Relaxed surfaces of LuSc6Au7O14 (P63/m)

Miller indices refer to the conventional cell with roughly a = 8.6 Å, c = 12.2 Å. A slab's termination, or an adsorbate's site, needn't be the most stable one. Unless it was free, the lattice is the bulk crystal's, which may come from another functional.

A (11-20) slab (42 Au, 6 Lu, 84 O and 36 Sc atoms), relaxed in r2SCAN with the first 72 atoms held:
168
Lattice="12.1626 0 0 0 14.972 0 0 0 28.8311" pbc="T T F"
O 7.079 2.843 11.942
Au 9.122 2.846 11.945
O 11.165 2.843 11.942
O 1.003 7.862 11.864
Au 3.041 7.859 11.878
O 5.079 7.862 11.864
Sc 0.003 12.813 11.955
Sc 6.079 12.813 11.955
O 7.084 6.002 12.503
Au 9.122 6.013 12.513
O 11.16 6.002 12.503
Sc 6.084 1.071 12.583
Sc 12.16 1.071 12.583
O 0.997 11.047 12.567
O 5.084 11.047 12.567
Au 3.041 11.051 12.565
Sc 6.084 4.255 13.165
Sc 12.16 4.255 13.165
O 7.084 9.345 13.154
Au 9.122 9.331 13.158
O 11.16 9.345 13.154
O 0.997 14.254 13.169
Au 3.041 14.253 13.173
O 5.084 14.254 13.169
O 0.993 2.495 13.794
Au 3.041 2.495 13.794
O 5.088 2.495 13.794
Lu 0 7.486 13.794
Lu 6.081 7.486 13.794
O 7.074 12.477 13.794
Au 9.122 12.477 13.794
O 11.17 12.477 13.794
O 7.079 0.718 14.419
Au 9.122 0.718 14.414
O 11.165 0.718 14.419
O 1.003 5.627 14.433
Au 3.041 5.641 14.429
O 5.079 5.627 14.433
Sc 0.003 10.717 14.422
Sc 6.079 10.717 14.422
O 7.079 3.925 15.02
Au 9.122 3.921 15.022
O 11.165 3.925 15.02
Sc 0.003 13.901 15.004
Sc 6.079 13.901 15.004
O 1.003 8.97 15.084
Au 3.041 8.959 15.074
O 5.079 8.97 15.084
Sc 6.084 2.159 15.632
Sc 12.16 2.159 15.632
O 0.997 12.129 15.645
Au 3.041 12.125 15.643
O 5.084 12.129 15.645
O 7.084 7.11 15.724
Au 9.122 7.113 15.709
O 11.16 7.11 15.724
O 1.003 0.376 16.186
Au 3.041 0.373 16.2
O 5.079 0.376 16.186
Sc 0.003 5.327 16.277
Sc 6.079 5.327 16.277
O 7.079 10.329 16.264
Au 9.122 10.332 16.267
O 11.165 10.329 16.264
O 7.084 13.488 16.825
Au 9.122 13.499 16.835
O 11.16 13.488 16.825
O 0.997 3.561 16.889
Au 3.041 3.565 16.887
O 5.084 3.561 16.889
Sc 6.084 8.557 16.905
Sc 12.16 8.557 16.905
O 7.084 10.232 7.712
O 11.16 10.232 7.712
Au 9.122 10.263 7.732
O 7.094 13.445 8.218
Au 9.122 13.44 8.244
O 11.15 13.445 8.218
Sc 6.09 8.636 8.454
Sc 12.154 8.636 8.454
O 1.025 6.992 8.848
O 5.056 6.992 8.848
Au 9.122 1.844 8.898
O 7.087 1.857 8.877
O 11.157 1.857 8.877
Au 3.041 6.989 8.876
Sc 6.383 11.734 8.902
Sc 11.861 11.734 8.902
Lu 6.257 0 9.451
Lu 11.987 0 9.451
Au 3.041 10.039 9.528
O 0.994 10.05 9.48
O 5.088 10.05 9.48
O 7.105 4.969 9.596
Au 9.122 4.96 9.6
O 11.139 4.969 9.596
Sc 6.302 3.217 10.114
Sc 11.942 3.217 10.114
O 7.084 8.221 10.126
Au 9.122 8.211 10.129
O 11.16 8.221 10.126
O 0.984 13.102 10.062
Au 3.041 13.1 10.117
O 5.097 13.102 10.062
Sc 0.073 6.331 10.574
Sc 6.008 6.331 10.574
O 0.997 1.451 10.716
O 5.084 1.451 10.716
Au 3.041 1.432 10.765
O 7.099 11.387 10.773
Au 9.122 11.384 10.788
O 11.145 11.387 10.773
O 1.011 4.582 11.294
Au 3.041 4.585 11.322
O 5.07 4.582 11.294
Sc 0.055 9.622 11.367
Sc 6.026 9.622 11.367
O 7.089 14.592 11.382
Au 9.122 14.597 11.386
O 11.155 14.592 11.382
Au 3.041 6.781 17.445
Sc 6.132 11.756 17.43
Sc 12.112 11.756 17.43
O 7.097 1.917 17.507
Au 9.122 1.906 17.478
O 11.147 1.917 17.507
O 1.011 6.783 17.461
O 5.071 6.783 17.461
Au 3.041 9.986 18.04
O 7.074 5.022 18.148
Au 9.122 5.038 18.091
O 11.17 5.022 18.148
O 1.017 9.986 18.059
O 5.064 9.986 18.059
Lu 6.178 0.069 18.252
Lu 12.066 0.069 18.252
Sc 0.22 3.265 18.726
Sc 5.861 3.265 18.726
Au 9.122 8.222 18.713
O 1.005 13.093 18.715
Au 3.041 13.101 18.699
O 5.077 13.093 18.715
O 7.061 8.213 18.776
O 11.183 8.213 18.776
O 1.025 1.542 19.284
Au 3.041 1.547 19.265
O 5.057 1.542 19.284
Sc 0.19 6.421 19.297
Sc 5.891 6.421 19.297
O 7.074 11.278 19.328
Au 9.122 11.289 19.286
O 11.17 11.278 19.328
O 1.005 4.701 19.892
Au 3.041 4.706 19.888
O 5.076 4.701 19.892
Sc 0.295 9.571 19.912
Sc 5.787 9.571 19.912
Au 9.122 14.296 20.039
O 7.11 14.287 20.079
O 11.134 14.287 20.079
Sc 0.019 12.644 20.395
Sc 6.062 12.644 20.395
O 1.011 7.82 20.502
Au 3.041 7.826 20.494
O 5.07 7.82 20.502
O 0.999 11.04 21.135
Au 3.041 11.009 21.107
O 5.082 11.04 21.135

A (11-20) slab (42 Au, 6 Lu, 84 O and 36 Sc atoms), relaxed in r2SCAN:
168
Lattice="12.1626 0 0 0 14.972 0 0 0 28.6967" pbc="T T F"
O 7.085 14.554 7.669
Au 9.122 14.584 7.691
O 11.159 14.554 7.669
O 7.096 2.812 8.267
Au 9.122 2.802 8.278
O 11.148 2.812 8.267
Sc 6.099 12.945 8.393
Sc 12.145 12.945 8.393
O 7.094 5.909 8.761
Au 9.122 5.906 8.791
O 11.15 5.909 8.761
O 1.034 11.315 8.807
Au 3.041 11.308 8.84
O 5.048 11.315 8.807
Sc 6.388 1.07 8.879
Sc 11.856 1.07 8.879
O 0.993 14.345 9.429
O 5.089 14.345 9.429
Sc 6.297 4.226 9.465
Sc 11.947 4.226 9.465
Au 9.122 9.336 9.533
O 7.118 9.371 9.502
O 11.126 9.371 9.502
Au 3.041 14.337 9.477
O 0.987 2.471 9.985
Au 3.041 2.46 10.045
O 5.094 2.471 9.985
Lu 6.37 7.464 9.999
Lu 11.874 7.464 9.999
O 7.078 12.516 10.07
Au 9.122 12.51 10.079
O 11.166 12.516 10.07
Sc 0.095 10.649 10.53
Sc 5.986 10.649 10.53
O 0.997 5.652 10.604
O 5.084 5.652 10.604
O 7.091 0.708 10.746
O 11.153 0.708 10.746
Au 3.041 5.642 10.663
Au 9.122 0.705 10.762
O 1.011 8.87 11.232
O 5.071 8.87 11.232
O 7.072 3.916 11.322
Au 9.122 3.912 11.34
O 11.172 3.916 11.322
Au 3.041 8.87 11.267
Sc 0.052 13.884 11.313
Sc 6.03 13.884 11.313
Sc 0.082 2.169 11.885
Sc 6 2.169 11.885
O 1.009 12.125 11.893
Au 3.041 12.122 11.911
O 5.072 12.125 11.893
O 7.086 7.084 11.965
Au 9.122 7.087 11.972
O 11.158 7.084 11.965
O 1.019 0.373 12.447
O 5.062 0.373 12.447
Au 3.041 0.366 12.478
Sc 0.112 5.354 12.507
Sc 5.969 5.354 12.507
O 7.056 10.312 12.481
Au 9.122 10.324 12.494
O 11.188 10.312 12.481
O 1.014 3.569 13.142
Au 3.041 3.575 13.148
O 5.067 3.569 13.142
Sc 0.043 8.571 13.107
Sc 6.039 8.571 13.107
O 7.081 13.482 13.069
Au 9.122 13.493 13.084
O 11.163 13.482 13.069
Au 9.122 1.85 13.713
O 7.074 1.865 13.702
O 11.17 1.865 13.702
Sc 0.009 11.709 13.697
Sc 6.072 11.709 13.697
O 1.004 6.776 13.755
Au 3.041 6.775 13.755
O 5.078 6.776 13.755
Lu 0 0 14.348
Lu 6.081 0 14.348
O 7.07 5.008 14.33
Au 9.122 5.002 14.335
O 11.174 5.008 14.33
O 0.989 9.964 14.366
Au 3.041 9.97 14.362
O 5.092 9.964 14.366
O 7.085 8.196 14.942
Au 9.122 8.197 14.941
O 11.159 8.196 14.942
Sc 6.09 3.263 14.999
Sc 12.154 3.263 14.999
O 0.993 13.107 14.995
Au 3.041 13.122 14.984
O 5.089 13.107 14.995
Au 9.122 11.397 15.548
O 1 1.49 15.628
Au 3.041 1.479 15.613
O 5.081 1.49 15.628
Sc 6.124 6.4 15.59
Sc 12.12 6.4 15.59
O 7.095 11.403 15.555
O 11.148 11.403 15.555
Au 3.041 4.648 16.203
O 0.974 4.66 16.216
O 5.107 4.66 16.216
Sc 6.193 9.618 16.19
Sc 12.051 9.618 16.19
Au 9.122 14.606 16.219
O 7.101 14.599 16.25
O 11.143 14.599 16.25
O 1.004 7.888 16.731
Au 3.041 7.885 16.724
O 5.077 7.888 16.731
O 7.09 2.847 16.804
O 11.154 2.847 16.804
Au 9.122 2.85 16.786
Sc 6.163 12.803 16.812
Sc 12.081 12.803 16.812
Sc 6.133 1.088 17.384
Sc 12.111 1.088 17.384
Au 9.122 6.102 17.43
O 0.991 11.056 17.374
Au 3.041 11.06 17.356
O 5.09 11.056 17.374
O 7.092 6.102 17.465
O 11.152 6.102 17.465
Au 3.041 14.267 17.935
Au 9.122 9.33 18.033
O 1.009 14.264 17.951
O 5.072 14.264 17.951
O 7.079 9.32 18.093
O 11.165 9.32 18.093
Sc 6.176 4.323 18.166
Sc 12.068 4.323 18.166
O 0.997 2.456 18.627
Au 3.041 2.462 18.618
O 5.085 2.456 18.627
Lu 0.289 7.508 18.698
Lu 5.792 7.508 18.698
O 7.068 12.501 18.712
Au 9.122 12.512 18.652
O 11.176 12.501 18.712
Au 9.122 0.635 19.22
O 1.037 5.601 19.194
Au 3.041 5.636 19.164
O 5.045 5.601 19.194
Sc 0.215 10.746 19.232
Sc 5.866 10.746 19.232
O 7.074 0.627 19.267
O 11.17 0.627 19.267
Sc 0.307 13.902 19.818
Sc 5.775 13.902 19.818
O 7.115 3.657 19.89
Au 9.122 3.664 19.857
O 11.129 3.657 19.89
O 1.013 9.063 19.936
Au 3.041 9.066 19.906
O 5.069 9.063 19.936
Sc 0.017 2.027 20.303
Sc 6.064 2.027 20.303
O 1.015 12.16 20.43
Au 3.041 12.17 20.419
O 5.067 12.16 20.43
O 1.004 0.418 21.028
Au 3.041 0.388 21.005
O 5.077 0.418 21.028

A (10-10) slab (28 Au, 4 Lu, 56 O and 24 Sc atoms), relaxed in r2SCAN with the first 48 atoms held:
112
Lattice="8.6441 0 0 0 12.1626 0 0 0 29.8647" pbc="T T F"
O 6.252 7.084 11.888
Au 6.238 9.122 11.891
O 6.252 11.16 11.888
Lu 4.322 0 12.263
Lu 4.322 6.081 12.263
O 2.392 1.003 12.639
Au 2.406 3.041 12.636
O 2.392 5.079 12.639
O 0.625 7.079 12.982
Au 0.62 9.122 12.982
O 0.625 11.165 12.982
Sc 7.434 6.084 13.335
Sc 7.434 12.16 13.335
O 5.612 1.003 13.747
Au 5.603 3.041 13.736
O 5.612 5.079 13.747
O 3.682 7.084 14.123
Au 3.687 9.122 14.109
O 3.682 11.16 14.123
Sc 1.838 6.084 14.423
Sc 1.838 12.16 14.423
O 0 0.993 14.759
Au 0 3.041 14.759
O 0 5.088 14.759
O 6.793 7.079 15.106
Au 6.795 9.122 15.11
O 6.793 11.165 15.106
Sc 4.95 0.003 15.494
Sc 4.95 6.079 15.494
O 3.096 0.997 15.824
Au 3.093 3.041 15.828
O 3.096 5.084 15.824
O 1.227 7.079 16.189
Au 1.229 9.122 16.184
O 1.227 11.165 16.189
Sc 8.016 6.084 16.519
Sc 8.016 12.16 16.519
O 6.174 0.997 16.907
Au 6.171 3.041 16.903
O 6.174 5.084 16.907
O 4.322 7.074 17.254
Au 4.322 9.122 17.254
O 4.322 11.17 17.254
Sc 2.484 0.003 17.59
Sc 2.484 6.079 17.59
O 0.64 1.003 17.89
Au 0.635 3.041 17.904
O 0.64 5.079 17.89
O 2.353 7.082 7.676
Au 2.374 9.122 7.702
O 2.353 11.162 7.676
Sc 0.674 6.085 8.213
Sc 0.674 12.159 8.213
O 7.626 1.026 8.375
Au 7.612 3.041 8.409
O 7.626 5.055 8.375
O 5.504 7.119 8.828
Au 5.487 9.122 8.838
O 5.504 11.124 8.828
Sc 3.675 6.406 9.075
Sc 3.675 11.838 9.075
O 1.905 0.994 9.435
O 1.905 5.087 9.435
Au 1.884 3.041 9.476
O 8.639 7.078 9.798
Au 8.631 9.122 9.805
O 8.639 11.166 9.798
Sc 6.735 0.085 9.983
Sc 6.735 5.996 9.983
O 4.864 1.002 10.339
O 4.864 5.079 10.339
Au 4.86 3.041 10.383
O 2.973 7.104 10.847
O 2.973 11.14 10.847
Au 2.982 9.122 10.883
Sc 1.172 0.062 11.25
Sc 1.172 6.02 11.25
O 7.996 1.007 11.556
Au 8.002 3.041 11.569
O 7.996 5.075 11.556
O 7.383 7.097 18.259
Au 7.391 9.122 18.259
O 7.383 11.147 18.259
Sc 5.576 6.139 18.615
Sc 5.576 12.105 18.615
O 3.768 1.024 18.941
Au 3.767 3.041 18.921
O 3.768 5.058 18.941
O 2.028 7.082 19.423
Au 2.016 9.122 19.393
O 2.028 11.162 19.423
Lu 0.061 6.227 19.881
Lu 0.061 12.017 19.881
O 6.747 0.999 20.069
Au 6.767 3.041 20.055
O 6.747 5.082 20.069
O 4.885 7.07 20.437
Au 4.91 9.122 20.394
O 4.885 11.174 20.437
Sc 3.141 0.342 20.747
Sc 3.141 5.74 20.747
O 1.341 1.036 21.096
Au 1.364 3.041 21.072
O 1.341 5.046 21.096
O 7.747 7.114 21.62
Au 7.767 9.122 21.577
O 7.747 11.13 21.62
Sc 6.084 0.028 21.684
Sc 6.084 6.053 21.684
O 4.406 1.007 22.198
Au 4.39 3.041 22.169
O 4.406 5.075 22.198
